Relaxed structures from a DFT study of an adlayer of CHC on Mo(110)

They can include metastable forms and reference structures, such as a clean host or a free molecule. Learned potentials proposed many of the starting structures, and made any amorphous part.

A slab (C8H4Mo64), relaxed in rev-vdW-DF2 with the first 32 atoms held:
76
Lattice="10.9074 0 0 -3.6358 10.2836 0 0 0 25" pbc="T T F"
Mo 0 0 6
Mo 2.727 0 6
Mo 5.454 0 6
Mo 8.181 0 6
Mo -0.909 2.571 6
Mo 1.818 2.571 6
Mo 4.545 2.571 6
Mo 7.272 2.571 6
Mo -1.818 5.142 6
Mo 0.909 5.142 6
Mo 3.636 5.142 6
Mo 6.363 5.142 6
Mo -2.727 7.713 6
Mo 0 7.713 6
Mo 2.727 7.713 6
Mo 5.454 7.713 6
Mo 0.909 1.285 8.226
Mo 3.636 1.285 8.226
Mo 6.363 1.285 8.226
Mo 9.089 1.285 8.226
Mo 0 3.856 8.226
Mo 2.727 3.856 8.226
Mo 5.454 3.856 8.226
Mo 8.181 3.856 8.226
Mo -0.909 6.427 8.226
Mo 1.818 6.427 8.226
Mo 4.545 6.427 8.226
Mo 7.272 6.427 8.226
Mo -1.818 8.998 8.226
Mo 0.909 8.998 8.226
Mo 3.636 8.998 8.226
Mo 6.363 8.998 8.226
Mo 5.453 -0.001 10.407
Mo -1.818 5.142 10.407
Mo 3.642 5.138 10.405
Mo -3.632 10.281 10.412
Mo 2.727 0.005 10.489
Mo 8.182 -0.001 10.487
Mo -0.907 2.57 10.487
Mo 1.817 2.57 10.464
Mo 4.546 2.572 10.495
Mo 7.273 2.57 10.461
Mo 0.91 5.144 10.492
Mo 6.363 5.14 10.495
Mo -0.005 7.716 10.464
Mo 2.725 7.711 10.492
Mo 5.455 7.714 10.464
Mo 8.176 7.711 10.489
Mo 3.649 1.274 12.648
Mo 6.346 1.273 12.642
Mo 2.75 3.879 12.643
Mo 8.187 3.876 12.642
Mo -0.927 6.416 12.646
Mo 1.841 6.411 12.632
Mo 4.531 6.398 12.643
Mo 7.286 6.419 12.648
Mo 0.913 9.019 12.646
Mo 9.154 1.24 12.671
Mo 0.898 1.271 12.651
Mo -0.051 3.893 12.685
Mo 5.462 3.851 12.673
Mo -1.852 9.022 12.7
Mo 3.584 9.034 12.685
Mo 6.373 9.014 12.651
C 7.846 2.165 13.927
C 1.267 2.987 13.936
C 4.878 8.094 13.936
C -0.554 8.105 13.957
C 2.381 2.187 14.204
C 6.732 2.953 14.225
C 0.568 7.311 14.2
C 6.003 7.31 14.204
H 2.715 1.939 15.224
H 0.92 7.062 15.214
H 6.348 7.077 15.224
H 6.414 3.178 15.257

A slab (C8H4Mo64), relaxed in rev-vdW-DF2 with the first 32 atoms held:
76
Lattice="10.9074 0 0 -3.6358 10.2836 0 0 0 25" pbc="T T F"
Mo 0 0 6
Mo 2.727 0 6
Mo 5.454 0 6
Mo 8.181 0 6
Mo -0.909 2.571 6
Mo 1.818 2.571 6
Mo 4.545 2.571 6
Mo 7.272 2.571 6
Mo -1.818 5.142 6
Mo 0.909 5.142 6
Mo 3.636 5.142 6
Mo 6.363 5.142 6
Mo -2.727 7.713 6
Mo 0 7.713 6
Mo 2.727 7.713 6
Mo 5.454 7.713 6
Mo 0.909 1.285 8.226
Mo 3.636 1.285 8.226
Mo 6.363 1.285 8.226
Mo 9.089 1.285 8.226
Mo 0 3.856 8.226
Mo 2.727 3.856 8.226
Mo 5.454 3.856 8.226
Mo 8.181 3.856 8.226
Mo -0.909 6.427 8.226
Mo 1.818 6.427 8.226
Mo 4.545 6.427 8.226
Mo 7.272 6.427 8.226
Mo -1.818 8.998 8.226
Mo 0.909 8.998 8.226
Mo 3.636 8.998 8.226
Mo 6.363 8.998 8.226
Mo 0 0 10.412
Mo 5.454 0 10.412
Mo -1.818 5.142 10.404
Mo 3.636 5.142 10.404
Mo 2.727 0 10.484
Mo 8.181 0 10.484
Mo -0.903 2.572 10.491
Mo 1.82 2.568 10.463
Mo 4.55 2.572 10.491
Mo 7.274 2.568 10.462
Mo 0.909 5.142 10.494
Mo 6.363 5.142 10.494
Mo -0.003 7.715 10.463
Mo 2.721 7.712 10.491
Mo 5.451 7.715 10.463
Mo 8.175 7.712 10.491
Mo 0.903 1.27 12.648
Mo 6.357 1.27 12.648
Mo 2.741 3.88 12.638
Mo 8.196 3.88 12.638
Mo -0.924 6.404 12.638
Mo 4.53 6.404 12.638
Mo 0.915 9.014 12.648
Mo 6.369 9.013 12.648
Mo 3.684 1.252 12.686
Mo 9.138 1.252 12.686
Mo -0.01 3.86 12.651
Mo 5.444 3.86 12.651
Mo 1.828 6.424 12.651
Mo 7.281 6.423 12.651
Mo -1.866 9.032 12.686
Mo 3.588 9.031 12.686
C 2.392 2.191 13.942
C 7.848 2.192 13.941
C -0.575 8.092 13.941
C 4.879 8.093 13.942
C 1.268 2.975 14.211
C 6.723 2.975 14.211
C 0.549 7.308 14.211
C 6.004 7.309 14.211
H 0.926 3.205 15.233
H 6.382 3.203 15.234
H 0.89 7.08 15.234
H 6.345 7.079 15.233

A slab (C10H5Mo64), relaxed in rev-vdW-DF2 with the first 32 atoms held:
79
Lattice="10.9074 0 0 -3.6358 10.2836 0 0 0 25" pbc="T T F"
Mo 0 0 6
Mo 2.727 0 6
Mo 5.454 0 6
Mo 8.181 0 6
Mo -0.909 2.571 6
Mo 1.818 2.571 6
Mo 4.545 2.571 6
Mo 7.272 2.571 6
Mo -1.818 5.142 6
Mo 0.909 5.142 6
Mo 3.636 5.142 6
Mo 6.363 5.142 6
Mo -2.727 7.713 6
Mo 0 7.713 6
Mo 2.727 7.713 6
Mo 5.454 7.713 6
Mo 0.909 1.285 8.226
Mo 3.636 1.285 8.226
Mo 6.363 1.285 8.226
Mo 9.089 1.285 8.226
Mo 0 3.856 8.226
Mo 2.727 3.856 8.226
Mo 5.454 3.856 8.226
Mo 8.181 3.856 8.226
Mo -0.909 6.427 8.226
Mo 1.818 6.427 8.226
Mo 4.545 6.427 8.226
Mo 7.272 6.427 8.226
Mo -1.818 8.998 8.226
Mo 0.909 8.998 8.226
Mo 3.636 8.998 8.226
Mo 6.363 8.998 8.226
Mo 1.829 2.594 10.428
Mo -1.813 5.144 10.411
Mo 3.645 5.135 10.376
Mo 5.436 7.695 10.428
Mo -3.629 10.279 10.436
Mo 1.817 10.279 10.411
Mo 2.721 0.007 10.522
Mo -0.906 2.569 10.503
Mo 4.546 2.561 10.483
Mo 7.271 2.571 10.469
Mo 0.909 5.145 10.473
Mo 6.373 5.145 10.483
Mo -0.004 7.715 10.474
Mo 2.724 7.712 10.473
Mo 8.172 7.716 10.523
Mo 4.548 10.281 10.503
Mo 3.661 1.26 12.636
Mo 2.733 3.873 12.598
Mo 1.871 6.39 12.611
Mo 4.532 6.417 12.598
Mo 7.303 6.412 12.637
Mo 0.88 1.28 12.692
Mo 6.346 1.275 12.663
Mo 9.065 1.303 12.714
Mo -0.037 3.893 12.686
Mo 5.413 3.885 12.671
Mo 8.185 3.876 12.663
Mo -0.905 6.389 12.66
Mo 0.945 9.007 12.659
Mo 3.589 9.021 12.686
Mo 6.357 9.027 12.692
Mo -1.769 8.963 12.885
C 1.272 3.042 13.963
C 6.676 2.992 13.959
C -0.428 8.015 14.007
C 4.827 8.07 13.963
C -3.088 9.896 14.026
C 2.394 2.246 14.176
C 0.691 7.224 14.227
C 5.951 7.278 14.176
C 10.335 0.406 14.264
C 7.787 2.206 14.268
H 2.75 1.945 15.175
H 1.053 6.967 15.236
H 6.353 7.042 15.176
H 10.005 0.641 15.29
H 8.078 1.998 15.309

A slab (C10H5Mo64), relaxed in rev-vdW-DF2 with the first 32 atoms held:
79
Lattice="10.9074 0 0 -3.6358 10.2836 0 0 0 25" pbc="T T F"
Mo 0 0 6
Mo 2.727 0 6
Mo 5.454 0 6
Mo 8.181 0 6
Mo -0.909 2.571 6
Mo 1.818 2.571 6
Mo 4.545 2.571 6
Mo 7.272 2.571 6
Mo -1.818 5.142 6
Mo 0.909 5.142 6
Mo 3.636 5.142 6
Mo 6.363 5.142 6
Mo -2.727 7.713 6
Mo 0 7.713 6
Mo 2.727 7.713 6
Mo 5.454 7.713 6
Mo 0.909 1.285 8.226
Mo 3.636 1.285 8.226
Mo 6.363 1.285 8.226
Mo 9.089 1.285 8.226
Mo 0 3.856 8.226
Mo 2.727 3.856 8.226
Mo 5.454 3.856 8.226
Mo 8.181 3.856 8.226
Mo -0.909 6.427 8.226
Mo 1.818 6.427 8.226
Mo 4.545 6.427 8.226
Mo 7.272 6.427 8.226
Mo -1.818 8.998 8.226
Mo 0.909 8.998 8.226
Mo 3.636 8.998 8.226
Mo 6.363 8.998 8.226
Mo 8.177 0.003 10.407
Mo 4.524 2.553 10.427
Mo 0.906 5.145 10.408
Mo 6.367 5.139 10.429
Mo -2.717 7.738 10.427
Mo -0.902 10.279 10.373
Mo 5.459 0.001 10.488
Mo 10.903 0.001 10.475
Mo -0.911 2.573 10.467
Mo 1.816 2.575 10.475
Mo 7.263 2.57 10.519
Mo 3.642 5.141 10.514
Mo -1.821 5.15 10.519
Mo 0 7.707 10.488
Mo 2.729 7.711 10.465
Mo 5.457 7.707 10.514
Mo 0.989 1.229 12.638
Mo 3.631 1.265 12.597
Mo 1.794 6.425 12.646
Mo -1.8 9.008 12.597
Mo 0.9 9.006 12.646
Mo 3.629 9.021 12.647
Mo 6.361 1.284 12.654
Mo 9.098 1.261 12.663
Mo 0.028 3.856 12.662
Mo 2.651 3.909 12.672
Mo 5.474 3.875 12.688
Mo -0.907 6.432 12.654
Mo 7.26 6.401 12.688
Mo 6.288 9.053 12.671
Mo 8.264 3.798 12.806
Mo 4.566 6.412 12.787
C -0.271 2.121 13.933
C 3.901 2.941 13.93
C 7.616 8.196 13.93
C 6.97 4.712 14.011
C 3.228 7.358 13.97
C 5.022 2.153 14.183
C -2.175 7.403 14.183
C 2.111 8.148 14.235
C 9.541 2.896 14.311
C 5.851 5.503 14.284
H 5.403 1.934 15.195
H -1.841 7.117 15.195
H 5.533 5.729 15.314
H 1.773 8.387 15.257
H 9.281 3.08 15.362

A slab (C10H5Mo64), relaxed in rev-vdW-DF2 with the first 32 atoms held:
79
Lattice="10.9074 0 0 -3.6358 10.2836 0 0 0 25" pbc="T T F"
Mo 0 0 6
Mo 2.727 0 6
Mo 5.454 0 6
Mo 8.181 0 6
Mo -0.909 2.571 6
Mo 1.818 2.571 6
Mo 4.545 2.571 6
Mo 7.272 2.571 6
Mo -1.818 5.142 6
Mo 0.909 5.142 6
Mo 3.636 5.142 6
Mo 6.363 5.142 6
Mo -2.727 7.713 6
Mo 0 7.713 6
Mo 2.727 7.713 6
Mo 5.454 7.713 6
Mo 0.909 1.285 8.226
Mo 3.636 1.285 8.226
Mo 6.363 1.285 8.226
Mo 9.089 1.285 8.226
Mo 0 3.856 8.226
Mo 2.727 3.856 8.226
Mo 5.454 3.856 8.226
Mo 8.181 3.856 8.226
Mo -0.909 6.427 8.226
Mo 1.818 6.427 8.226
Mo 4.545 6.427 8.226
Mo 7.272 6.427 8.226
Mo -1.818 8.998 8.226
Mo 0.909 8.998 8.226
Mo 3.636 8.998 8.226
Mo 6.363 8.998 8.226
Mo 1.8 2.554 10.428
Mo -1.811 5.14 10.409
Mo 3.637 5.141 10.436
Mo 5.464 7.735 10.428
Mo -3.633 10.281 10.379
Mo 1.822 10.278 10.409
Mo 2.733 0.002 10.473
Mo 8.175 0.005 10.48
Mo 4.536 2.571 10.501
Mo 7.269 2.573 10.465
Mo 9.991 2.575 10.48
Mo 0.918 5.137 10.529
Mo 6.36 5.15 10.501
Mo 0.002 7.711 10.474
Mo 2.734 7.705 10.529
Mo 8.181 7.706 10.473
Mo 3.662 1.249 12.617
Mo 0.887 1.277 12.598
Mo 6.352 1.266 12.643
Mo 9.125 1.26 12.622
Mo 8.195 3.873 12.643
Mo 7.315 6.414 12.617
Mo 6.362 9.021 12.598
Mo -0.041 3.889 12.696
Mo 2.775 3.852 12.722
Mo -0.956 6.436 12.672
Mo 4.565 6.383 12.722
Mo -1.873 9.037 12.659
Mo 0.886 9.04 12.672
Mo 3.591 9.026 12.696
Mo 5.456 3.855 12.762
Mo 1.738 6.484 12.796
C 1.171 2.923 13.97
C 6.779 2.919 13.971
C 3.018 5.577 14.012
C -0.642 8.167 13.973
C 4.907 8.205 13.97
C 2.305 2.142 14.168
C 7.899 2.127 14.21
C 6.021 7.395 14.168
C 4.134 4.789 14.281
C 0.462 7.391 14.308
H 2.732 1.905 15.155
H 8.253 1.878 15.224
H 6.385 7.07 15.155
H 4.475 4.547 15.297
H 0.757 7.193 15.347

A slab (C10H5Mo64), relaxed in rev-vdW-DF2 with the first 32 atoms held:
79
Lattice="10.9074 0 0 -3.6358 10.2836 0 0 0 25" pbc="T T F"
Mo 0 0 6
Mo 2.727 0 6
Mo 5.454 0 6
Mo 8.181 0 6
Mo -0.909 2.571 6
Mo 1.818 2.571 6
Mo 4.545 2.571 6
Mo 7.272 2.571 6
Mo -1.818 5.142 6
Mo 0.909 5.142 6
Mo 3.636 5.142 6
Mo 6.363 5.142 6
Mo -2.727 7.713 6
Mo 0 7.713 6
Mo 2.727 7.713 6
Mo 5.454 7.713 6
Mo 0.909 1.285 8.226
Mo 3.636 1.285 8.226
Mo 6.363 1.285 8.226
Mo 9.089 1.285 8.226
Mo 0 3.856 8.226
Mo 2.727 3.856 8.226
Mo 5.454 3.856 8.226
Mo 8.181 3.856 8.226
Mo -0.909 6.427 8.226
Mo 1.818 6.427 8.226
Mo 4.545 6.427 8.226
Mo 7.272 6.427 8.226
Mo -1.818 8.998 8.226
Mo 0.909 8.998 8.226
Mo 3.636 8.998 8.226
Mo 6.363 8.998 8.226
Mo 2.736 0.021 10.431
Mo -0.905 2.576 10.411
Mo 4.549 2.57 10.377
Mo 6.357 5.118 10.422
Mo -2.721 7.709 10.434
Mo 2.727 7.708 10.408
Mo 8.182 0.002 10.464
Mo 1.818 2.574 10.47
Mo 7.283 2.567 10.479
Mo 0.904 5.144 10.475
Mo 3.635 5.144 10.477
Mo -1.823 5.155 10.534
Mo -0.001 7.721 10.523
Mo 5.452 7.703 10.5
Mo -3.634 10.281 10.501
Mo 1.818 10.274 10.484
Mo 3.642 1.304 12.594
Mo 2.766 3.829 12.623
Mo 5.445 3.848 12.591
Mo 4.536 6.417 12.639
Mo 0.93 8.974 12.636
Mo 0.875 1.326 12.686
Mo 6.307 1.319 12.662
Mo 9.095 1.299 12.663
Mo 0.027 3.813 12.668
Mo 8.258 3.811 12.68
Mo 1.875 6.433 12.653
Mo 7.235 6.478 12.727
Mo -1.849 9 12.688
Mo 3.621 8.98 12.651
Mo 6.329 9.014 12.706
Mo -0.86 6.404 12.878
C 7.574 0.399 13.938
C 6.92 4.642 13.942
C 2.185 0.477 13.964
C 0.484 5.471 14.004
C -2.166 7.335 14.027
C 1.597 4.676 14.239
C 5.811 5.445 14.193
C -0.33 9.964 14.178
C 7.613 8.114 14.266
C 5.054 9.908 14.264
H 5.477 5.741 15.201
H 0.024 9.667 15.18
H 1.948 4.419 15.251
H 7.268 8.342 15.287
H 5.34 9.713 15.309

A slab (C12H6Mo64), relaxed in rev-vdW-DF2 with the first 32 atoms held:
82
Lattice="10.9074 0 0 -3.6358 10.2836 0 0 0 25" pbc="T T F"
Mo 0 0 6
Mo 2.727 0 6
Mo 5.454 0 6
Mo 8.181 0 6
Mo -0.909 2.571 6
Mo 1.818 2.571 6
Mo 4.545 2.571 6
Mo 7.272 2.571 6
Mo -1.818 5.142 6
Mo 0.909 5.142 6
Mo 3.636 5.142 6
Mo 6.363 5.142 6
Mo -2.727 7.713 6
Mo 0 7.713 6
Mo 2.727 7.713 6
Mo 5.454 7.713 6
Mo 0.909 1.285 8.226
Mo 3.636 1.285 8.226
Mo 6.363 1.285 8.226
Mo 9.089 1.285 8.226
Mo 0 3.856 8.226
Mo 2.727 3.856 8.226
Mo 5.454 3.856 8.226
Mo 8.181 3.856 8.226
Mo -0.909 6.427 8.226
Mo 1.818 6.427 8.226
Mo 4.545 6.427 8.226
Mo 7.272 6.427 8.226
Mo -1.818 8.998 8.226
Mo 0.909 8.998 8.226
Mo 3.636 8.998 8.226
Mo 6.363 8.998 8.226
Mo 2.741 0.02 10.433
Mo 8.197 0.029 10.432
Mo -0.902 2.565 10.383
Mo 4.539 2.573 10.38
Mo 0.883 5.125 10.431
Mo 6.348 5.119 10.438
Mo 2.734 7.707 10.428
Mo 8.176 7.717 10.434
Mo 1.819 2.577 10.47
Mo 7.269 2.574 10.453
Mo 3.623 5.144 10.505
Mo 9.074 5.155 10.494
Mo -0.001 7.713 10.529
Mo 5.448 7.714 10.548
Mo -3.621 10.269 10.513
Mo 1.827 10.271 10.496
Mo 3.632 1.291 12.609
Mo 9.062 1.313 12.623
Mo 6.287 1.35 12.647
Mo -0.005 3.846 12.604
Mo 2.74 3.831 12.628
Mo 5.456 3.841 12.617
Mo 8.255 3.79 12.642
Mo 0.868 1.323 12.666
Mo 1.837 6.445 12.685
Mo 7.284 6.436 12.709
Mo -1.801 8.966 12.748
Mo 0.914 9.022 12.704
Mo 3.603 8.994 12.704
Mo -0.946 6.423 12.764
Mo 4.596 6.353 12.79
Mo 6.308 9.084 12.777
C 6.981 4.614 13.945
C 2.137 0.523 13.978
C 7.54 0.518 13.956
C 0.342 5.468 13.974
C 3.316 7.296 14.01
C 7.549 8.143 14.018
C 1.466 4.683 14.191
C -0.393 10.005 14.244
C 5.88 5.393 14.284
C -2.237 7.364 14.291
C 2.19 8.087 14.256
C 5.008 10.023 14.275
H 1.865 4.454 15.195
H 5.608 5.624 15.324
H -1.888 7.146 15.311
H 1.853 8.312 15.282
H -0.089 9.74 15.268
H 5.289 9.773 15.308

A slab (C12H6Mo64), relaxed in rev-vdW-DF2 with the first 32 atoms held:
82
Lattice="10.9074 0 0 -3.6358 10.2836 0 0 0 25" pbc="T T F"
Mo 0 0 6
Mo 2.727 0 6
Mo 5.454 0 6
Mo 8.181 0 6
Mo -0.909 2.571 6
Mo 1.818 2.571 6
Mo 4.545 2.571 6
Mo 7.272 2.571 6
Mo -1.818 5.142 6
Mo 0.909 5.142 6
Mo 3.636 5.142 6
Mo 6.363 5.142 6
Mo -2.727 7.713 6
Mo 0 7.713 6
Mo 2.727 7.713 6
Mo 5.454 7.713 6
Mo 0.909 1.285 8.226
Mo 3.636 1.285 8.226
Mo 6.363 1.285 8.226
Mo 9.089 1.285 8.226
Mo 0 3.856 8.226
Mo 2.727 3.856 8.226
Mo 5.454 3.856 8.226
Mo 8.181 3.856 8.226
Mo -0.909 6.427 8.226
Mo 1.818 6.427 8.226
Mo 4.545 6.427 8.226
Mo 7.272 6.427 8.226
Mo -1.818 8.998 8.226
Mo 0.909 8.998 8.226
Mo 3.636 8.998 8.226
Mo 6.363 8.998 8.226
Mo 8.172 0.003 10.378
Mo 9.986 2.544 10.433
Mo 4.521 2.559 10.43
Mo 0.903 5.146 10.43
Mo 6.369 5.138 10.43
Mo -2.715 7.74 10.433
Mo 2.751 7.725 10.43
Mo -0.9 10.281 10.378
Mo 0 0 10.458
Mo 5.454 0 10.477
Mo 1.807 2.584 10.499
Mo 7.258 2.571 10.503
Mo -1.818 5.142 10.544
Mo 3.636 5.142 10.548
Mo 0.014 7.712 10.503
Mo 5.465 7.7 10.499
Mo 0.994 1.219 12.643
Mo 3.641 1.273 12.6
Mo 6.365 1.27 12.632
Mo 9.097 1.266 12.613
Mo -1.825 9.018 12.613
Mo 0.907 9.014 12.632
Mo 3.631 9.011 12.6
Mo 6.278 9.064 12.642
Mo 0.014 3.866 12.709
Mo 5.484 3.863 12.693
Mo 1.788 6.422 12.693
Mo 7.257 6.417 12.709
Mo 8.239 3.774 12.777
Mo 2.684 3.861 12.783
Mo 4.588 6.423 12.783
Mo -0.967 6.51 12.777
C -0.283 2.041 13.939
C 7.556 8.243 13.939
C 3.974 2.892 13.976
C 6.98 4.707 14.01
C 0.292 5.577 14.009
C 3.297 7.393 13.976
C 5.095 2.103 14.203
C 2.176 8.181 14.203
C 9.52 2.818 14.276
C 1.413 4.793 14.29
C 5.859 5.492 14.29
C -2.248 7.466 14.275
H 5.49 1.881 15.209
H 1.781 8.404 15.21
H 9.245 3.052 15.314
H 1.743 4.58 15.319
H 5.529 5.704 15.319
H -1.972 7.233 15.313

A slab (C12H6Mo64), relaxed in rev-vdW-DF2 with the first 32 atoms held:
82
Lattice="10.9074 0 0 -3.6358 10.2836 0 0 0 25" pbc="T T F"
Mo 0 0 6
Mo 2.727 0 6
Mo 5.454 0 6
Mo 8.181 0 6
Mo -0.909 2.571 6
Mo 1.818 2.571 6
Mo 4.545 2.571 6
Mo 7.272 2.571 6
Mo -1.818 5.142 6
Mo 0.909 5.142 6
Mo 3.636 5.142 6
Mo 6.363 5.142 6
Mo -2.727 7.713 6
Mo 0 7.713 6
Mo 2.727 7.713 6
Mo 5.454 7.713 6
Mo 0.909 1.285 8.226
Mo 3.636 1.285 8.226
Mo 6.363 1.285 8.226
Mo 9.089 1.285 8.226
Mo 0 3.856 8.226
Mo 2.727 3.856 8.226
Mo 5.454 3.856 8.226
Mo 8.181 3.856 8.226
Mo -0.909 6.427 8.226
Mo 1.818 6.427 8.226
Mo 4.545 6.427 8.226
Mo 7.272 6.427 8.226
Mo -1.818 8.998 8.226
Mo 0.909 8.998 8.226
Mo 3.636 8.998 8.226
Mo 6.363 8.998 8.226
Mo 1.834 2.597 10.434
Mo 7.287 2.597 10.434
Mo -1.812 5.144 10.383
Mo 3.641 5.144 10.383
Mo -0.019 7.69 10.433
Mo 5.435 7.69 10.433
Mo -3.633 10.277 10.429
Mo 1.821 10.277 10.428
Mo 2.728 0 10.531
Mo 8.181 0 10.531
Mo -0.898 2.556 10.502
Mo 4.555 2.557 10.503
Mo 0.915 5.137 10.456
Mo 6.369 5.137 10.457
Mo 2.711 7.726 10.507
Mo 8.164 7.726 10.507
Mo 2.731 3.859 12.617
Mo 8.185 3.859 12.617
Mo -0.885 6.406 12.622
Mo 1.892 6.375 12.647
Mo 4.569 6.405 12.622
Mo 7.346 6.375 12.647
Mo 0.896 1.267 12.695
Mo 3.628 1.318 12.706
Mo 6.349 1.267 12.695
Mo 9.082 1.319 12.706
Mo -0.05 3.913 12.663
Mo 5.404 3.913 12.663
Mo 0.895 9.036 12.742
Mo 6.349 9.036 12.743
Mo -1.776 8.923 12.774
Mo 3.678 8.922 12.774
C 1.223 3.056 13.954
C 6.676 3.058 13.953
C 0.639 7.184 13.966
C 6.094 7.185 13.965
C -3.015 9.871 14.024
C 2.439 9.872 14.025
C 2.338 2.273 14.243
C 7.791 2.274 14.242
C 4.941 0.368 14.26
C 10.395 0.368 14.259
C -0.461 7.968 14.279
C 4.993 7.968 14.279
H 4.579 0.6 15.273
H 10.033 0.6 15.273
H 2.626 2.026 15.277
H 8.079 2.026 15.276
H -0.749 8.219 15.308
H 4.706 8.219 15.308

A slab (C12H6Mo64), relaxed in rev-vdW-DF2 with the first 32 atoms held:
82
Lattice="10.9074 0 0 -3.6358 10.2836 0 0 0 25" pbc="T T F"
Mo 0 0 6
Mo 2.727 0 6
Mo 5.454 0 6
Mo 8.181 0 6
Mo -0.909 2.571 6
Mo 1.818 2.571 6
Mo 4.545 2.571 6
Mo 7.272 2.571 6
Mo -1.818 5.142 6
Mo 0.909 5.142 6
Mo 3.636 5.142 6
Mo 6.363 5.142 6
Mo -2.727 7.713 6
Mo 0 7.713 6
Mo 2.727 7.713 6
Mo 5.454 7.713 6
Mo 0.909 1.285 8.226
Mo 3.636 1.285 8.226
Mo 6.363 1.285 8.226
Mo 9.089 1.285 8.226
Mo 0 3.856 8.226
Mo 2.727 3.856 8.226
Mo 5.454 3.856 8.226
Mo 8.181 3.856 8.226
Mo -0.909 6.427 8.226
Mo 1.818 6.427 8.226
Mo 4.545 6.427 8.226
Mo 7.272 6.427 8.226
Mo -1.818 8.998 8.226
Mo 0.909 8.998 8.226
Mo 3.636 8.998 8.226
Mo 6.363 8.998 8.226
Mo 2.741 0.017 10.436
Mo 8.194 0.029 10.427
Mo -0.901 2.573 10.38
Mo 4.55 2.57 10.379
Mo 0.88 5.125 10.438
Mo 6.351 5.122 10.434
Mo -2.723 7.706 10.435
Mo 2.727 7.702 10.432
Mo 1.826 2.571 10.46
Mo 7.276 2.57 10.463
Mo 3.622 5.141 10.495
Mo 9.075 5.157 10.514
Mo 0.002 7.715 10.548
Mo 5.449 7.711 10.526
Mo -3.626 10.271 10.492
Mo 1.828 10.27 10.506
Mo 3.637 1.299 12.612
Mo 9.093 1.292 12.612
Mo 0.021 3.816 12.617
Mo 2.76 3.82 12.616
Mo 5.459 3.846 12.613
Mo 8.265 3.8 12.648
Mo 0.876 1.328 12.659
Mo 6.304 1.342 12.664
Mo 1.858 6.442 12.694
Mo 7.241 6.458 12.75
Mo -1.842 8.999 12.706
Mo 0.904 9.023 12.726
Mo 3.625 8.984 12.693
Mo 6.353 9.045 12.691
Mo 4.588 6.354 12.765
Mo -0.898 6.385 12.872
C 7.582 0.491 13.949
C 2.146 0.503 13.969
C 6.98 4.603 13.95
C 0.407 5.418 14.003
C -2.163 7.343 14.048
C 3.329 7.302 14.014
C 1.525 4.631 14.209
C 5.062 9.991 14.236
C 5.883 5.39 14.281
C 2.203 8.094 14.257
C 7.608 8.116 14.266
C -0.379 9.996 14.25
H 1.923 4.391 15.21
H 5.603 5.635 15.314
H 1.867 8.326 15.281
H 7.235 8.339 15.277
H -0.085 9.75 15.283
H 5.353 9.742 15.268

A slab (C14H7Mo64), relaxed in rev-vdW-DF2 with the first 32 atoms held:
85
Lattice="10.9074 0 0 -3.6358 10.2836 0 0 0 25" pbc="T T F"
Mo 0 0 6
Mo 2.727 0 6
Mo 5.454 0 6
Mo 8.181 0 6
Mo -0.909 2.571 6
Mo 1.818 2.571 6
Mo 4.545 2.571 6
Mo 7.272 2.571 6
Mo -1.818 5.142 6
Mo 0.909 5.142 6
Mo 3.636 5.142 6
Mo 6.363 5.142 6
Mo -2.727 7.713 6
Mo 0 7.713 6
Mo 2.727 7.713 6
Mo 5.454 7.713 6
Mo 0.909 1.285 8.226
Mo 3.636 1.285 8.226
Mo 6.363 1.285 8.226
Mo 9.089 1.285 8.226
Mo 0 3.856 8.226
Mo 2.727 3.856 8.226
Mo 5.454 3.856 8.226
Mo 8.181 3.856 8.226
Mo -0.909 6.427 8.226
Mo 1.818 6.427 8.226
Mo 4.545 6.427 8.226
Mo 7.272 6.427 8.226
Mo -1.818 8.998 8.226
Mo 0.909 8.998 8.226
Mo 3.636 8.998 8.226
Mo 6.363 8.998 8.226
Mo 8.171 0.005 10.397
Mo -0.903 2.567 10.401
Mo 4.522 2.555 10.426
Mo 0.901 5.149 10.397
Mo 6.371 5.136 10.426
Mo -2.72 7.739 10.427
Mo 2.741 7.703 10.401
Mo -0.9 10.278 10.378
Mo 10.893 0.007 10.484
Mo 1.806 2.582 10.484
Mo 7.271 2.571 10.532
Mo -1.818 5.143 10.532
Mo 3.642 5.141 10.532
Mo 0.018 7.714 10.497
Mo 5.457 7.708 10.532
Mo 1.823 10.267 10.497
Mo 1.007 1.216 12.64
Mo 3.621 1.293 12.61
Mo -1.83 9.01 12.61
Mo 0.894 9.009 12.624
Mo 9.089 1.28 12.675
Mo 0.005 3.859 12.675
Mo 2.665 3.874 12.741
Mo 5.462 3.87 12.709
Mo 1.799 6.429 12.662
Mo 7.262 6.415 12.709
Mo 3.628 9.016 12.662
Mo 6.326 9.051 12.741
Mo 6.274 1.309 12.754
Mo 8.25 3.807 12.763
Mo 4.586 6.398 12.774
Mo -0.96 6.504 12.754
C 7.563 0.437 13.982
C -0.218 2.083 13.951
C 3.907 2.934 13.973
C 6.979 4.706 14.011
C 0.291 5.578 13.982
C 3.279 7.322 13.984
C 7.626 8.193 13.973
C 2.157 8.115 14.178
C 5.008 2.157 14.295
C 9.581 2.866 14.252
C 1.405 4.797 14.257
C 5.866 5.493 14.299
C -2.182 7.414 14.296
C 5.035 9.931 14.257
H 1.757 8.398 15.168
H 5.331 1.973 15.33
H 9.255 3.097 15.277
H 1.744 4.569 15.279
H 5.545 5.72 15.327
H -1.901 7.171 15.33
H 5.363 9.687 15.279
